Relaxed point defects in KMg2Te2H (P4/mmm)

Each is one defect in a periodic cell, named by the atoms that it adds and removes. Nearby atoms may have rearranged, and its site needn't be the most stable one. Unless it was free, the lattice is the bulk crystal's, which may come from another functional.

Sb in place of one Te atom (H8K8Mg16SbTe15, atomic moments summing to 0.5 μB), relaxed in HSE06:
48
Lattice="0 8.6491 -8.1359 8.6491 0 -8.1359 -8.6491 0 -8.1359" pbc="T T T"
K -0.018 8.627 -20.391
K -0.01 4.333 -20.325
K -4.311 8.634 -20.326
Te -2.16 6.484 -18.228
Te 2.165 6.466 -18.217
Mg -2.159 4.332 -16.284
H -0.046 4.369 -16.269
Mg -4.313 6.485 -16.283
Mg -0.008 6.482 -16.283
Mg 4.337 6.484 -16.283
H -4.275 8.6 -16.268
Mg -2.16 8.636 -16.283
H 0.003 8.648 -16.3
Mg 2.164 8.635 -16.305
H 4.326 8.647 -16.301
Mg 6.488 8.636 -16.283
Mg -0.049 2.158 -16.198
Mg 2.165 4.372 -16.198
Mg -6.485 8.596 -16.197
Sb 2.164 2.16 -14.404
Te -2.224 2.16 -14.325
Te -6.486 6.421 -14.324
Te -2.161 6.484 -14.339
Te 2.164 6.547 -14.325
Te 6.488 6.484 -14.336
K -0.017 4.34 -12.257
K 4.345 4.341 -12.254
K -4.304 8.628 -12.257
K -4.308 4.335 -12.194
K -0.012 8.632 -12.195
Te -2.179 2.159 -10.081
Te 2.164 2.16 -10.13
Te 6.507 2.159 -10.081
Te -2.16 6.484 -10.097
Te 2.164 6.503 -10.081
Te -6.485 2.159 -9.963
Mg -0.009 2.161 -8.17
Mg 4.337 2.16 -8.17
H 0.002 4.321 -8.165
Mg 2.164 4.333 -8.17
H 4.325 4.321 -8.165
Mg -4.272 2.158 -8.061
Mg -2.161 4.332 -8.147
H -4.276 4.37 -8.134
Mg -0.009 6.485 -8.147
H -0.046 8.599 -8.133
Te -2.097 2.161 -6.189
Te 2.164 2.159 -6.237

Sb in place of one Te atom (H8K8Mg16SbTe15, charge -1), relaxed in HSE06:
48
Lattice="0 8.6491 -8.1359 8.6491 0 -8.1359 -8.6491 0 -8.1359" pbc="T T T"
K 0.013 4.31 -20.311
Te -2.16 6.485 -18.23
Te 2.165 6.47 -18.207
Mg -2.149 4.322 -16.285
H -0.05 4.374 -16.29
Mg -4.322 6.494 -16.285
Mg 0.002 6.471 -16.284
Mg 4.327 6.472 -16.284
H -4.273 8.598 -16.289
Mg -2.167 8.645 -16.284
H -0.004 8.642 -16.287
Mg 2.164 8.646 -16.281
H 4.331 8.642 -16.288
Mg 6.496 8.645 -16.284
Mg 0.044 2.157 -16.203
Mg 2.165 4.278 -16.206
Te -2.212 2.159 -14.332
Sb 2.163 2.16 -14.316
Te -6.486 6.433 -14.332
Te -2.161 6.484 -14.339
Te 2.165 6.534 -14.332
Te 6.488 6.485 -14.337
K 0.041 0.036 -12.277
K 0.042 4.281 -12.277
K 4.287 4.283 -12.277
K -4.334 0.009 -12.177
K -4.334 4.31 -12.182
Te -6.484 2.158 -10.136
Te -2.174 2.161 -10.071
Te 2.164 2.159 -10.069
Te 6.503 2.158 -10.071
Te -2.161 6.484 -10.1
Te 2.162 6.498 -10.072
H -0.004 4.327 -8.153
H 4.331 4.327 -8.152
H -4.272 4.374 -8.153
H -0.05 8.597 -8.152
Mg -6.484 0.039 -8.067
Mg -4.364 2.155 -8.066
Mg 0.002 2.162 -8.146
Mg 4.326 2.161 -8.147
Mg -2.172 4.324 -8.149
Mg 2.163 4.323 -8.147
Mg 0 6.496 -8.148
Te -2.109 2.161 -6.197
Te 2.164 2.161 -6.215
K -4.363 0.038 -4.142
K 0.014 0.009 -4.048

Sb in place of one Te atom (H8K8Mg16SbTe15, charge +1), loosely relaxed in HSE06:
48
Lattice="0 8.6491 -8.1359 8.6491 0 -8.1359 -8.6491 0 -8.1359" pbc="T T T"
K -0.044 4.369 -20.327
K -4.28 8.606 -20.329
K -0.075 8.574 -20.341
Te 2.165 6.431 -18.201
Te -2.161 6.487 -18.209
Mg 2.163 8.629 -16.362
Mg -2.175 4.35 -16.261
Mg -4.299 6.474 -16.262
Mg -0.025 6.5 -16.26
Mg 4.351 6.501 -16.259
Mg -2.148 8.625 -16.261
Mg 6.473 8.623 -16.259
H -0.055 4.379 -16.192
H 4.38 4.38 -16.195
H -4.269 8.595 -16.192
H 8.594 8.594 -16.195
Mg -0.185 2.161 -16.097
Mg 2.164 4.51 -16.097
Mg -6.488 8.464 -16.097
Sb 2.162 2.162 -14.519
Te -2.299 2.163 -14.288
Te -6.487 6.352 -14.288
Te -2.162 6.488 -14.313
Te 6.487 6.488 -14.309
Te 2.163 6.623 -14.288
K -4.279 4.37 -12.197
K -0.076 4.402 -12.213
K 4.4 4.4 -12.204
K -4.247 8.573 -12.213
K -0.045 8.605 -12.197
Te 2.163 2.163 -10.263
Te -2.218 2.164 -10.066
Te 6.543 2.161 -10.066
Te -2.161 6.487 -10.075
Te 2.161 6.543 -10.066
Te -6.487 2.162 -9.546
H 0.009 0.008 -8.195
H 4.317 0.008 -8.195
Mg -0.019 2.163 -8.227
Mg 4.345 2.162 -8.226
H 0.008 4.318 -8.195
Mg 2.162 4.345 -8.227
H 4.317 4.317 -8.195
Mg -2.148 4.351 -8.123
Mg -0.026 6.473 -8.123
Mg -4.139 2.164 -7.961
Te 2.163 2.163 -6.332
Te -2.025 2.164 -6.152
